Relaxed crystal structures

LiPt2Hg (P4/mmm), relaxed in PBEsol:
{"group": "P4/mmm", "cell": {"a": 3.927, "c": 3.978}, "sites": [["Li", "1a", 0, 0, 0], ["Pt", "2e", 0, 0.5, 0.5], ["Hg", "1c", 0.5, 0.5, 0]]}

LiPd2Cd (P4/mmm), relaxed in r2SCAN:
{"group": "P4/mmm", "cell": {"a": 4.124, "c": 3.636}, "sites": [["Li", "1a", 0, 0, 0], ["Pd", "2e", 0, 0.5, 0.5], ["Cd", "1c", 0.5, 0.5, 0]]}
